Relaxed surfaces of MoRuB4 (P-6m2)

Miller indices refer to the conventional cell with roughly a = 2.9 Å, c = 7.5 Å. A slab's termination, or an adsorbate's site, needn't be the most stable one. Unless it was free, the lattice is the bulk crystal's, which may come from another functional.

A (10-10) slab (20 B, 5 Mo and 5 Ru atoms), relaxed in r2SCAN with the first 12 atoms held:
30
Lattice="2.9117 0 0 0 7.486 0 0 0 25.507" pbc="T T F"
B 1.456 1.558 10.652
Ru 1.456 3.743 10.652
B 1.456 5.928 10.652
Mo 1.456 0 12.333
B 1.456 2.242 12.333
B 1.456 5.244 12.333
B 0 1.558 13.174
Ru 0 3.743 13.174
B 0 5.928 13.174
Mo 0 0 14.855
B 0 2.242 14.855
B 0 5.244 14.855
Mo 1.456 0 7.4
B 1.456 2.303 7.521
B 1.456 5.183 7.521
B 0 1.576 7.919
B 0 5.91 7.919
Ru 0 3.743 8.204
Mo 0 0 9.755
B 0 2.261 9.854
B 0 5.225 9.854
Ru 1.456 3.743 15.635
B 1.456 1.557 15.689
B 1.456 5.929 15.689
Mo 1.456 0 17.378
B 1.456 2.251 17.442
B 1.456 5.236 17.442
B 0 1.584 17.963
Ru 0 3.743 17.971
B 0 5.902 17.963

A (10-11) slab (40 B, 10 Mo and 10 Ru atoms), relaxed in r2SCAN with the first 22 atoms held:
60
Lattice="5.8234 0 0 1.4559 7.8993 0 0 0 26.5284" pbc="T T F"
B 1.456 4.276 11.074
B 4.368 4.276 11.074
B 1.456 0.247 11.491
B 4.368 0.247 11.491
B 1.456 7.23 12.069
B 4.368 7.23 12.069
B 1.456 3.091 12.449
B 4.368 3.091 12.449
Ru 2.912 1.401 12.767
Ru 5.823 1.401 12.767
Mo 1.456 5.216 13.165
Mo 4.368 5.216 13.165
B 2.912 3.471 13.464
B 5.823 3.471 13.464
B 1.456 7.341 13.881
B 4.368 7.341 13.881
B 2.912 6.425 14.459
B 5.823 6.425 14.459
B 2.912 2.286 14.839
B 5.823 2.286 14.839
Ru 1.456 0.596 15.156
Ru 4.368 0.596 15.156
B 4.349 4.52 7.844
B 1.472 4.566 7.865
B 5.809 5.298 7.881
B 1.444 0.983 8.168
Ru 2.874 3.044 8.178
Ru 5.871 3.081 8.169
Mo 4.319 6.885 8.346
Mo 1.495 6.876 8.354
B 2.921 5.169 8.569
B 2.929 1.073 9.141
B 5.793 1.085 9.129
B 4.365 0.143 9.591
B 1.45 0.117 9.738
B 5.825 3.804 10.114
B 2.912 3.872 10.092
Ru 4.367 2.184 10.422
Ru 1.455 2.19 10.463
Mo 2.914 6.037 10.737
Mo 5.821 6.058 10.711
Mo 2.912 4.385 15.575
Mo 5.82 4.407 15.574
B 1.459 2.665 15.866
B 4.363 2.659 15.875
B 2.911 6.544 16.248
B 5.823 6.546 16.282
B 1.418 5.596 16.862
B 4.411 5.611 16.868
B 1.433 1.47 17.305
B 4.386 1.456 17.312
Ru 1.487 7.713 17.427
Ru 4.333 7.727 17.446
B 2.912 1.998 17.915
B 5.82 1.965 18.031
Mo 1.486 3.645 17.996
Mo 4.333 3.644 18.001
B 1.961 5.914 18.5
B 3.854 5.902 18.49
B 2.906 4.806 19.213

A (20-21) slab (36 B, 9 Mo and 9 Ru atoms), relaxed in r2SCAN with the first 20 atoms held:
54
Lattice="2.9117 0 0 1.4559 15.1829 0 0 0 25.9864" pbc="T T F"
B 2.912 11.995 11.02
B 1.456 8.221 11.237
Mo 2.912 14.206 11.392
Ru 1.456 10.375 11.6
B 1.456 1.234 11.765
B 1.456 12.529 11.962
B 1.456 4.194 12.263
B 2.912 0.42 12.48
Mo 1.456 6.405 12.636
Ru 2.912 2.574 12.843
B 1.456 8.616 13.008
B 2.912 4.729 13.206
B 1.456 11.576 13.506
B 2.912 7.802 13.723
Mo 1.456 13.787 13.879
Ru 2.912 9.956 14.086
B 2.912 0.815 14.251
B 2.912 12.111 14.449
B 2.912 3.775 14.75
B 1.456 0.001 14.967
B 1.456 4.773 7.534
Mo 1.456 7.169 7.772
B 2.912 5.528 7.974
Ru 2.912 3.381 8.061
B 1.456 9.458 8.265
B 2.912 8.677 8.473
B 1.456 12.343 8.836
Mo 1.456 14.689 8.933
Ru 2.912 10.778 9.168
B 2.912 13.015 9.341
B 2.912 1.651 9.363
B 2.912 4.553 9.818
B 1.456 0.829 9.974
Mo 2.912 6.835 10.081
Ru 1.456 2.981 10.43
B 2.912 9.062 10.576
B 1.456 5.174 10.692
Mo 2.912 5.982 15.142
Ru 1.456 2.169 15.284
B 2.912 8.21 15.464
B 1.456 4.317 15.713
B 2.912 11.118 16.067
B 1.456 7.403 16.189
Ru 1.456 9.56 16.433
Mo 2.912 13.36 16.377
B 1.456 11.695 16.728
B 1.456 0.417 16.809
B 1.456 14.847 17.211
B 1.456 3.406 17.357
Ru 2.912 1.79 17.575
Mo 1.456 5.654 17.611
B 2.912 3.954 17.946
B 1.456 7.922 17.937
B 2.912 7.271 18.183

A (21-30) slab (44 B, 11 Mo and 11 Ru atoms), relaxed in r2SCAN with the first 24 atoms held:
66
Lattice="7.486 0 0 0 7.7036 0 0 0 24.4285" pbc="T T F"
B 1.558 4.952 10.467
Ru 3.743 4.952 10.467
B 5.928 4.952 10.467
Mo 0 1.651 11.102
B 2.242 1.651 11.102
B 5.244 1.651 11.102
B 1.558 0 11.42
Ru 3.743 0 11.42
B 5.928 0 11.42
Mo 0 4.402 12.055
B 2.242 4.402 12.055
B 5.244 4.402 12.055
B 1.558 2.751 12.373
Ru 3.743 2.751 12.373
B 5.928 2.751 12.373
Mo 0 7.153 13.008
B 2.242 7.153 13.008
B 5.244 7.153 13.008
B 1.558 5.503 13.326
Ru 3.743 5.503 13.326
B 5.928 5.503 13.326
Mo 0 2.201 13.962
B 2.242 2.201 13.962
B 5.244 2.201 13.962
Mo 0 5.979 7.274
B 2.306 5.954 7.311
B 5.18 5.954 7.311
B 1.598 4.509 7.739
B 5.888 4.509 7.739
Ru 3.743 4.522 7.816
B 1.627 7.333 7.914
B 5.859 7.333 7.914
Mo 0 1.029 8.312
B 2.29 1.047 8.486
B 5.196 1.047 8.486
Ru 3.743 7.154 8.617
Mo 0 3.878 9.14
B 2.237 3.816 9.196
B 5.249 3.816 9.196
B 1.539 2.214 9.499
Ru 3.743 2.212 9.543
B 5.947 2.214 9.499
Mo 0 6.663 10.002
B 2.3 6.581 10.233
B 5.186 6.581 10.233
Ru 3.743 0.563 14.239
B 1.551 0.552 14.279
B 5.935 0.552 14.279
B 2.251 4.929 14.913
B 5.235 4.929 14.913
Mo 0 4.987 14.936
Ru 3.743 3.349 15.211
B 1.54 3.339 15.258
B 5.946 3.339 15.258
Mo 0 0.001 15.911
B 1.59 6.131 15.948
B 5.896 6.131 15.948
B 2.249 7.698 15.939
B 5.237 7.698 15.939
Ru 3.743 6.125 15.972
B 2.263 2.707 16.711
B 5.223 2.707 16.711
Mo 0 2.673 16.775
Ru 3.743 1.204 16.867
B 1.597 1.195 16.989
B 5.889 1.195 16.989
